Relaxed structures from a DFT study of the asymmetric 45.0° grain boundary (4 -4 1)/(-1 -14 10) (Σ99) in CsCl-type RuAl

They can include metastable forms and reference structures, such as a clean host or a free molecule. Learned potentials proposed many of the starting structures, and made any amorphous part.

A form of the boundary (174 Al and 174 Ru atoms), relaxed in r2SCAN:
348
Lattice="12.2994 0 -0.0082 -2.1705 12.4684 -0.0049 3.3634 6.1114 30.8609" pbc="T T T"
Al 6.15 0 0
Al 5.434 4.155 -0.003
Al 4.675 8.298 0.008
Ru 2.899 10.142 0.225
Ru 4.354 1.825 0.259
Ru 3.632 5.987 0.259
Al 2.562 3.657 0.526
Al 1.827 7.811 0.521
Al 1.101 11.972 0.519
Ru 0.012 9.634 0.741
Ru 1.445 1.321 0.802
Ru 0.731 5.482 0.775
Al -1.076 7.304 1.047
Al -1.801 11.458 1.028
Al -0.372 3.149 1.071
Ru 10.85 0.813 1.3
Ru 10.127 4.979 1.282
Ru 9.407 9.124 1.254
Al 7.604 10.956 1.519
Al 9.034 2.64 1.593
Al 8.306 6.792 1.564
Ru 7.215 4.461 1.834
Ru 6.494 8.621 1.803
Ru 5.769 12.774 1.837
Al 6.131 2.131 2.118
Al 5.433 6.303 2.106
Al 4.661 10.443 2.083
Ru 4.373 3.982 2.361
Ru 3.628 8.122 2.368
Ru 2.901 12.28 2.369
Al 1.836 9.956 2.524
Al 3.29 1.646 2.583
Al 2.565 5.804 2.581
Ru 1.465 3.474 2.829
Ru 0.741 7.634 2.87
Ru 0.011 11.778 2.868
Al -1.088 9.447 3.038
Al -0.376 5.282 3.114
Al 0.329 1.141 3.153
Ru 10.836 2.95 3.405
Ru 10.136 7.128 3.368
Ru 9.416 11.269 3.351
Al 8.31 8.94 3.532
Al 9.024 4.781 3.563
Al 7.572 13.096 3.622
Ru 6.49 10.747 3.824
Ru 7.923 2.446 3.938
Ru 7.239 6.621 3.926
Al 6.152 4.289 4.235
Al 5.42 8.433 4.193
Al 4.656 12.557 4.23
Ru 5.069 1.952 4.496
Ru 4.376 6.133 4.483
Ru 3.546 10.24 4.485
Al 3.333 3.809 4.649
Al 2.57 7.925 4.732
Al 1.815 12.11 4.712
Ru 2.199 1.502 4.889
Ru 1.485 5.614 4.883
Ru 0.711 9.758 4.86
Al 0.358 3.286 5.096
Al -0.41 7.363 5.162
Al -1.124 11.656 5.157
Ru 10.103 9.274 5.443
Ru 10.719 5.042 5.483
Al 8.307 11.082 5.561
Ru 9.264 13.395 5.609
Al 9.659 2.727 5.68
Al 9.121 6.978 5.671
Ru 7.388 8.777 5.935
Ru 8.01 4.738 6.046
Al 5.436 10.44 6.02
Ru 6.478 12.806 6.007
Al 6.828 2.131 6.24
Al 6.14 6.513 6.26
Al 3.312 5.979 6.742
Al 4.003 1.827 6.794
Ru 5.194 4.123 6.768
Ru 3.497 12.305 6.85
Al 0.332 5.232 6.93
Ru 4.363 8.276 6.926
Al 2.438 10.005 6.851
Al 1.075 1.508 6.951
Ru 2.322 3.694 6.987
Ru 1.308 7.685 7.018
Ru -0.405 9.564 7.047
Ru 0.578 11.915 7.026
Ru 9.583 8.803 8.023
Ru 8.062 11.369 8.039
Ru 8.777 1.706 8.134
Ru 7.418 3.828 8.135
Al 5.628 11.79 8.147
Al 10.139 3.915 8.247
Al 8.494 6.427 8.201
Al 6.882 8.977 8.203
Ru 11.082 6.227 8.469
Al 9.135 13.649 8.497
Ru 12.599 3.471 8.745
Al 10.63 11.129 8.658
Al -0.124 8.358 9.117
Ru -0.384 13.335 9.06
Ru 3.896 5.536 9.174
Al 1.372 5.877 9.162
Ru 2.475 8.231 9.183
Ru 0.968 10.692 9.177
Al 2.123 13.017 9.289
Ru 5.392 2.961 9.399
Al 2.861 3.21 9.352
Al 3.507 10.561 9.544
Al 4.909 7.876 9.709
Ru 4.518 12.949 9.87
Al 6.333 5.341 9.957
Ru 5.985 10.256 10.05
Ru 8.87 5.026 10.223
Ru 7.454 7.64 10.163
Al 7.86 2.665 10.331
Al 8.552 9.976 10.302
Al 7.118 12.606 10.251
Ru 10.377 2.458 10.461
Al 9.984 7.377 10.527
Ru 9.629 12.293 10.617
Al 11.428 4.776 10.688
Ru 11.053 9.698 10.826
Al 10.713 14.624 10.965
Ru 12.533 7.047 11.08
Ru 1.69 4.472 11.193
Al -0.136 11.968 11.168
Al 1.332 9.364 11.349
Al 2.793 6.805 11.39
Ru 0.995 14.305 11.371
Al 4.23 4.195 11.532
Ru 2.391 11.737 11.529
Ru 3.854 9.146 11.688
Ru 5.276 6.536 11.864
Al 3.475 14.094 11.86
Al 4.894 11.497 12.007
Ru 6.714 3.948 12.085
Al 6.363 8.858 12.178
Al 7.825 6.254 12.314
Ru 6.025 13.769 12.315
Ru 7.456 11.196 12.382
Al 9.277 3.676 12.475
Ru 8.907 8.609 12.533
Al 8.564 13.525 12.633
Ru 10.35 5.993 12.708
Al 9.98 10.927 12.818
Ru 11.798 3.393 12.902
Al 11.424 8.328 13.008
Ru 11.079 13.241 13.095
Al 12.889 5.688 13.201
Al 2.03 3.099 13.341
Ru 0.219 10.636 13.292
Ru 1.683 8.018 13.454
Al 1.312 12.967 13.547
Ru 3.129 5.426 13.584
Al 2.752 10.365 13.7
Ru 4.551 2.856 13.796
Al 4.203 7.767 13.865
Ru 3.836 12.698 14.005
Al 5.644 5.184 14.057
Ru 5.278 10.102 14.155
Al 4.913 15.041 14.245
Ru 6.731 7.503 14.302
Al 6.383 12.403 14.423
Ru 8.183 4.895 14.47
Al 7.819 9.832 14.548
Ru 7.464 14.755 14.641
Al 9.267 7.236 14.695
Ru 8.909 12.157 14.819
Al 10.719 4.618 14.889
Ru 10.347 9.561 14.999
Al 9.995 14.482 15.071
Ru 11.798 6.954 15.165
Ru 13.251 4.341 15.348
Al 11.43 11.9 15.264
Al 12.886 9.282 15.425
Ru 0.221 14.223 15.519
Al 2.042 6.664 15.602
Ru 1.674 11.61 15.701
Al 3.477 4.082 15.795
Ru 3.124 9.003 15.868
Ru 4.562 6.407 16.047
Al 2.752 13.947 15.977
Ru 6.008 3.809 16.225
Al 4.205 11.328 16.171
Al 5.652 8.732 16.318
Al 7.089 6.161 16.443
Ru 5.288 13.669 16.396
Al 8.559 3.523 16.622
Ru 6.74 11.061 16.564
Ru 8.193 8.462 16.711
Al 7.828 13.38 16.809
Ru 9.636 5.866 16.861
Al 9.268 10.797 17.001
Ru 8.921 15.708 17.07
Al 10.72 8.2 17.166
Al 12.159 5.597 17.319
Ru 10.343 13.138 17.283
Ru 11.789 10.546 17.412
Al 11.441 15.465 17.525
Ru 13.253 7.928 17.574
Al 0.583 12.876 17.665
Ru 2.393 5.323 17.771
Al 2.048 10.236 17.859
Al 3.492 7.637 18.048
Ru 1.674 15.171 17.965
Al 4.908 5.039 18.233
Ru 3.121 12.571 18.159
Ru 4.565 9.955 18.333
Al 4.195 14.888 18.391
Ru 6.016 7.368 18.485
Ru 7.446 4.795 18.551
Al 5.647 12.31 18.552
Al 7.109 9.707 18.688
Ru 6.757 14.616 18.781
Al 8.578 7.067 18.859
Al 9.996 4.47 19.006
Ru 8.196 12.028 19.002
Ru 9.618 9.418 19.178
Ru 11.081 6.828 19.337
Al 9.242 14.369 19.334
Ru 12.477 4.259 19.496
Al 12.14 9.201 19.517
Al 10.679 11.759 19.477
Al 13.608 6.597 19.698
Ru 11.782 14.092 19.674
Ru 0.939 11.517 19.786
Al 2.758 3.94 19.902
Ru 2.418 8.866 20.04
Ru 3.842 6.271 20.249
Al 2.044 13.789 20.179
Al 3.488 11.187 20.34
Ru 3.095 16.107 20.405
Al 5.611 15.899 20.535
Al 6.354 5.959 20.615
Al 4.92 8.589 20.564
Ru 4.602 13.538 20.644
Ru 6.018 10.924 20.703
Ru 7.487 8.308 20.816
Al 7.139 13.223 20.909
Ru 8.953 5.615 20.996
Al 8.563 10.688 21.158
Al 9.965 8.003 21.322
Al 10.611 15.354 21.514
Ru 8.08 15.603 21.467
Al 11.348 5.547 21.577
Ru 12.504 7.872 21.689
Al 13.596 10.206 21.75
Ru 10.997 10.333 21.683
Al 12.1 12.687 21.704
Ru 9.576 13.028 21.692
Ru 13.856 5.229 21.806
Ru 0.873 15.093 22.121
Al 2.842 7.435 22.209
Al 4.337 4.916 22.37
Ru 2.39 12.337 22.398
Al 3.333 14.649 22.619
Al 7.844 6.774 22.719
Al 6.59 9.587 22.663
Al 4.977 12.137 22.665
Ru 6.054 14.736 22.731
Ru 4.695 16.858 22.732
Ru 5.41 7.195 22.828
Ru 3.889 9.761 22.843
Ru 12.893 6.65 23.84
Ru 13.877 9 23.819
Ru 12.164 10.879 23.849
Ru 9.109 10.288 23.941
Al 13.139 13.332 23.936
Ru 11.15 14.87 23.879
Al 12.397 17.056 23.915
Ru 9.975 6.259 24.016
Al 11.033 8.559 24.015
Al 10.16 12.586 24.124
Ru 8.278 14.442 24.098
Al 9.469 16.737 24.072
Al 7.331 12.051 24.606
Al 6.643 16.433 24.626
Al 8.035 8.124 24.847
Ru 5.462 13.826 24.821
Ru 6.994 5.758 24.859
Ru 6.084 9.787 24.931
Al 4.351 11.586 25.195
Al 3.813 15.838 25.187
Ru 4.208 5.17 25.257
Al 5.165 7.482 25.305
Ru 3.369 9.29 25.423
Ru 2.753 13.522 25.384
Al 14.596 6.908 25.709
Al 13.881 11.201 25.704
Al 13.114 15.278 25.77
Ru 12.761 8.806 26.006
Ru 11.986 12.95 25.983
Ru 11.273 17.062 25.977
Al 10.902 10.639 26.134
Al 11.657 6.454 26.154
Al 10.139 14.755 26.217
Ru 9.926 8.324 26.382
Ru 9.096 12.431 26.383
Ru 8.403 16.612 26.371
Al 8.815 6.007 26.637
Al 7.319 14.275 26.631
Al 8.052 10.131 26.674
Ru 6.233 11.943 26.94
Ru 5.549 16.118 26.928
Ru 6.981 7.817 27.042
Al 5.899 5.468 27.244
Al 5.161 9.624 27.335
Al 4.447 13.783 27.303
Ru 4.056 7.295 27.516
Ru 3.336 11.436 27.498
Ru 2.636 15.614 27.461
Al 13.143 17.423 27.713
Al 14.56 9.117 27.828
Al 13.847 13.282 27.752
Ru 13.461 6.786 27.999
Ru 12.731 10.931 27.997
Ru 12.007 15.091 28.038
Al 11.636 8.608 28.342
Al 10.907 12.761 28.285
Al 10.182 16.918 28.283
Ru 10.571 6.284 28.497
Ru 9.844 10.442 28.498
Ru 9.098 14.583 28.506
Al 7.341 16.433 28.748
Al 8.81 8.121 28.784
Al 8.039 12.261 28.76
Ru 7.703 5.79 29.029
Ru 6.256 14.103 29.032
Ru 6.978 9.943 29.063
Al 5.868 7.608 29.347
Al 5.165 11.772 29.302
Al 4.438 15.924 29.273
Ru 4.065 9.44 29.613
Ru 3.345 13.585 29.584
Ru 2.622 17.751 29.567
Al 15.273 7.106 29.838
Al 14.548 11.26 29.819
Al 13.844 15.415 29.796
Ru 13.46 8.93 30.125
Ru 12.74 13.082 30.091
Ru 12.026 17.243 30.064
Al 12.371 6.592 30.347
Al 11.645 10.753 30.345
Al 10.91 14.907 30.34
Ru 10.573 8.422 30.641
Ru 9.84 12.577 30.608
Ru 9.118 16.739 30.607

A form of the boundary (177 Al and 177 Ru atoms), relaxed in r2SCAN:
354
Lattice="12.2994 0 -0.0079 -2.1705 12.4684 0.0019 -0.1529 5.0589 31.3244" pbc="T T T"
Ru -1.085 6.234 0.002
Ru 10.485 10.391 0
Al 10.122 3.903 0.256
Al 9.399 8.063 0.267
Al 8.685 12.219 0.26
Ru 9.04 1.57 0.528
Ru 8.33 5.737 0.515
Ru 7.595 9.89 0.51
Al 7.255 3.408 0.782
Al 6.518 7.558 0.789
Al 5.792 11.716 0.792
Ru 6.142 1.074 1.036
Ru 5.428 5.226 1.028
Ru 4.706 9.381 1.013
Al 4.332 2.899 1.303
Al 3.62 7.049 1.3
Al 2.902 11.208 1.283
Ru 3.263 0.569 1.544
Ru 2.534 4.724 1.528
Ru 1.816 8.87 1.532
Al 1.45 2.392 1.808
Al 0.706 6.542 1.816
Al 0.024 10.707 1.765
Ru -0.386 4.21 2.07
Ru -1.097 8.374 2.061
Ru -1.811 12.521 2.089
Al 10.839 1.881 2.339
Al 9.372 10.192 2.341
Al 10.126 6.059 2.375
Ru 9.071 3.734 2.62
Ru 8.316 7.873 2.634
Ru 7.604 12.032 2.619
Al 7.969 1.394 2.838
Al 7.262 5.55 2.846
Al 6.517 9.707 2.832
Ru 6.162 3.225 3.08
Ru 5.441 7.366 3.109
Ru 4.702 11.532 3.12
Al 3.612 9.182 3.329
Al 5.058 0.894 3.4
Al 4.331 5.029 3.368
Ru 3.252 2.698 3.638
Ru 2.517 6.837 3.627
Ru 1.826 11.038 3.606
Al 1.404 4.516 3.806
Al 0.727 8.68 3.815
Al 0.016 12.849 3.889
Ru 0.343 2.181 4.137
Ru -1.061 10.514 4.054
Ru -0.353 6.367 4.187
Al 10.114 8.177 4.431
Al 10.857 4.052 4.48
Al 9.386 12.312 4.472
Ru 9.758 1.709 4.703
Ru 8.278 10.002 4.724
Ru 9.04 5.887 4.774
Al 8.006 3.552 4.911
Al 7.238 7.697 5.017
Al 6.513 11.846 4.962
Ru 5.41 9.503 5.132
Ru 6.908 1.24 5.161
Ru 6.168 5.371 5.151
Al 5.091 3.01 5.363
Al 4.265 7.127 5.365
Al 3.593 11.371 5.444
Ru 3.086 4.761 5.699
Ru 2.468 9.022 5.655
Al 2.092 2.407 5.881
Al 0.769 10.83 5.881
Ru 1.773 13.172 5.851
Al 1.522 6.74 6.02
Ru -0.263 8.521 6.187
Al 10.202 10.212 6.203
Ru 0.439 4.418 6.325
Ru -1.058 12.546 6.3
Al 11.528 1.91 6.361
Al 10.833 6.259 6.477
Al 8.69 1.542 7.036
Ru 9.868 3.89 6.998
Ru 8.252 12.106 6.974
Al 7.996 5.846 7.115
Al 7.068 9.785 7.054
Al 4.976 4.903 7.157
Ru 9.036 8.136 7.193
Al 4.228 9.285 7.232
Al 5.872 1.273 7.32
Ru 7.107 3.528 7.28
Ru 5.879 7.387 7.287
Ru 5.329 11.678 7.297
Ru 2.614 10.984 7.998
Ru 1.751 8.386 8.338
Ru 0.087 10.795 8.327
Ru -0.375 3.405 8.401
Al -0.922 8.436 8.44
Al 9.977 11.194 8.433
Ru -1.5 13.648 8.442
Al 2.231 3.45 8.497
Al 0.69 5.995 8.451
Al 1.135 13.199 8.461
Ru 3.252 5.718 8.684
Ru 4.675 2.947 8.853
Al 4.291 7.858 9.295
Al 5.817 5.345 9.431
Ru 5.353 10.208 9.351
Ru 3.878 12.661 9.419
Ru 9.705 2.494 9.488
Ru 8.296 5.016 9.523
Ru 6.921 7.688 9.486
Al 6.502 12.566 9.503
Al 7.123 2.651 9.565
Al 7.889 10.016 9.842
Al 9.346 7.342 9.951
Ru 8.901 12.427 10.111
Al 10.73 4.823 10.197
Ru 10.365 9.696 10.281
Ru -0.422 7.118 10.419
Ru 0.981 4.541 10.467
Al -0.807 12.068 10.493
Ru 2.426 1.924 10.611
Al -0.131 2.19 10.591
Al 0.647 9.461 10.559
Ru 1.738 11.77 10.641
Al 2.122 6.895 10.735
Al 3.544 4.24 10.891
Ru 3.148 9.227 10.963
Al 2.75 14.161 11.167
Ru 4.643 6.541 11.291
Ru 6.082 3.951 11.435
Al 4.307 11.402 11.467
Al 5.719 8.854 11.566
Ru 5.355 13.776 11.564
Al 7.201 6.27 11.664
Al 8.616 3.658 11.757
Ru 6.795 11.217 11.763
Ru 8.246 8.608 11.959
Ru 9.69 6.014 12.118
Al 7.843 13.586 12.074
Al 9.302 10.967 12.24
Ru 11.099 3.447 12.35
Al 10.765 8.34 12.42
Ru -1.891 13.261 12.534
Al -0.065 5.749 12.562
Ru -0.446 10.681 12.6
Al 1.378 3.156 12.679
Ru 1.02 8.1 12.767
Al 0.66 13.006 12.789
Ru 2.459 5.48 12.916
Al 2.076 10.431 12.978
Ru 3.877 2.878 13.117
Al 3.522 7.824 13.192
Ru 3.162 12.729 13.281
Al 4.986 5.176 13.425
Ru 4.616 10.106 13.535
Al 6.414 2.575 13.571
Ru 6.077 7.504 13.686
Ru 7.524 4.896 13.827
Al 5.7 12.452 13.772
Al 7.149 9.845 13.947
Ru 8.94 2.341 14.016
Al 8.601 7.234 14.124
Ru 8.22 12.18 14.219
Al 10.031 4.674 14.321
Ru 9.674 9.581 14.386
Ru 11.136 6.99 14.54
Al 9.3 14.518 14.485
Al -1.533 11.893 14.64
Ru 0.28 4.377 14.691
Al -0.084 9.32 14.767
Ru -0.439 14.239 14.839
Al 1.375 6.712 14.923
Ru 1.004 11.644 15.001
Al 2.812 4.106 15.115
Ru 2.442 9.055 15.194
Al 2.09 13.967 15.278
Ru 3.898 6.441 15.38
Al 3.516 11.397 15.476
Ru 5.341 3.824 15.573
Al 4.978 8.764 15.656
Ru 4.635 13.703 15.745
Al 6.46 6.13 15.843
Ru 6.077 11.087 15.939
Al 7.886 3.561 16.041
Ru 7.534 8.472 16.125
Al 7.164 13.421 16.203
Ru 8.972 5.884 16.317
Al 8.601 10.815 16.395
Ru 10.415 3.288 16.479
Al 10.06 8.208 16.551
Ru 9.696 13.15 16.627
Al 11.508 5.634 16.678
Al 0.676 3.009 16.833
Ru -1.16 10.537 16.779
Ru 0.302 7.947 16.932
Al -0.055 12.853 16.997
Ru 1.756 5.347 17.1
Al 1.375 10.293 17.194
Ru 1.036 15.186 17.302
Al 2.827 7.682 17.372
Al 4.276 5.075 17.546
Ru 2.452 12.632 17.492
Ru 3.899 10.023 17.633
Al 3.562 14.953 17.748
Ru 5.36 7.422 17.784
Al 4.99 12.352 17.893
Ru 6.814 4.798 18.037
Al 6.454 9.703 18.126
Ru 6.099 14.649 18.202
Al 7.9 7.096 18.34
Ru 7.517 12.047 18.402
Al 9.316 4.521 18.529
Ru 8.956 9.427 18.552
Al 8.598 14.371 18.64
Ru 10.422 6.846 18.718
Ru 11.867 4.266 18.785
Al 10.041 11.778 18.756
Al -0.789 9.187 18.898
Ru -1.123 14.08 18.969
Al 0.674 6.56 19.078
Al 2.133 3.941 19.245
Ru 0.286 11.513 19.2
Ru 1.73 8.919 19.359
Ru 3.181 6.31 19.555
Al 1.36 13.869 19.562
Al 2.775 11.258 19.655
Ru 4.621 3.752 19.755
Al 4.257 8.674 19.753
Al 5.669 6.125 19.852
Ru 3.894 13.577 19.884
Ru 5.333 10.986 20.028
Al 7.226 3.367 20.152
Ru 6.828 8.3 20.355
Al 6.432 13.287 20.427
Al 7.854 10.632 20.583
Ru 8.238 5.757 20.678
Al 10.107 15.337 20.727
Ru 7.55 15.603 20.708
Al 10.783 5.459 20.825
Al 9.329 8.066 20.759
Ru 10.398 10.409 20.899
Ru 8.995 12.987 20.852
Ru -0.389 7.831 21.038
Al -0.754 12.704 21.122
Ru 1.075 5.1 21.207
Al 0.63 10.186 21.367
Al 2.087 7.511 21.476
Al 3.474 4.961 21.815
Ru 3.055 9.839 21.832
Ru 1.68 12.511 21.795
Al 2.853 14.876 21.754
Ru 0.271 15.034 21.83
Ru 6.098 4.866 21.9
Al 4.159 12.182 21.887
Ru 4.623 7.319 21.967
Al 5.685 9.669 22.024
Ru 5.301 14.58 22.465
Ru 6.723 11.81 22.635
Al 7.745 14.077 22.822
Ru 11.476 3.879 22.877
Al 8.841 4.328 22.857
Al -0.001 6.333 22.886
Al 10.898 9.092 22.878
Al 9.286 11.532 22.868
Ru 10.351 14.123 22.917
Ru 9.889 6.733 22.991
Ru 8.225 9.141 22.98
Ru 7.362 6.543 23.32
Ru 4.647 5.849 24.021
Ru 4.097 10.141 24.032
Ru 2.869 13.999 24.038
Al 4.104 16.254 23.998
Al 5.748 8.242 24.086
Ru 0.94 9.392 24.126
Al 1.98 11.682 24.204
Al 5 12.625 24.161
Ru 1.723 5.421 24.344
Al 2.908 7.742 24.264
Ru 0.108 13.637 24.32
Al 1.286 15.985 24.282
Al -0.857 11.268 24.841
Ru 11.034 4.982 25.018
Ru 9.537 13.11 24.993
Al -1.552 15.617 24.957
Al -0.226 7.315 25.115
Ru 10.239 9.007 25.132
Al 8.454 10.787 25.299
Al 9.207 6.697 25.437
Al 7.884 15.121 25.438
Ru 8.203 4.356 25.468
Ru 6.89 12.767 25.62
Ru 7.508 8.505 25.663
Al 6.383 6.156 25.874
Al 5.711 10.4 25.954
Al 4.885 14.517 25.956
Ru 4.566 8.025 26.186
Ru 3.808 12.156 26.167
Ru 3.068 16.287 26.158
Al 2.738 9.83 26.301
Al 3.463 5.681 26.357
Al 1.97 13.975 26.408
Ru 0.936 11.641 26.544
Ru 1.698 7.525 26.595
Ru 0.218 15.818 26.615
Al 0.59 5.215 26.846
Al -0.881 13.475 26.838
Al -0.138 9.351 26.887
Ru 10.329 11.16 27.131
Ru 9.633 15.346 27.181
Ru 11.037 7.013 27.264
Al 9.96 4.678 27.43
Al 9.249 8.847 27.503
Al 8.572 13.012 27.513
Ru 8.15 6.49 27.712
Ru 7.459 10.69 27.692
Ru 6.724 14.829 27.681
Al 4.918 16.633 27.919
Al 6.364 8.345 27.989
Al 5.645 12.499 27.95
Ru 5.274 5.995 28.199
Ru 4.535 10.162 28.209
Ru 3.814 14.302 28.238
Al 3.459 7.82 28.487
Al 2.714 11.978 28.473
Al 2.007 16.134 28.48
Ru 2.372 5.496 28.699
Ru 1.66 9.654 28.684
Ru 0.905 13.793 28.698
Al -0.15 11.468 28.944
Al 0.604 7.335 28.978
Al -0.863 15.646 28.98
Ru 11.787 5.006 29.23
Ru 10.362 13.318 29.249
Ru 11.073 9.154 29.258
Al 9.27 10.986 29.503
Al 8.526 15.135 29.51
Al 9.952 6.82 29.553
Ru 8.16 8.657 29.787
Ru 7.442 12.803 29.79
Ru 6.713 16.958 29.775
Al 7.074 6.319 30.036
Al 6.356 10.479 30.018
Al 5.644 14.629 30.015
Ru 5.27 8.147 30.305
Ru 4.548 12.301 30.291
Ru 3.834 16.454 30.282
Al 4.184 5.811 30.526
Al 3.458 9.97 30.529
Al 2.721 14.119 30.536
Ru 2.381 7.637 30.808
Ru 1.646 11.79 30.803
Ru 0.936 15.957 30.791
Al 1.291 5.309 31.059
Al 0.577 9.465 31.051
Al -0.146 13.625 31.062
Ru -0.509 7.136 31.319
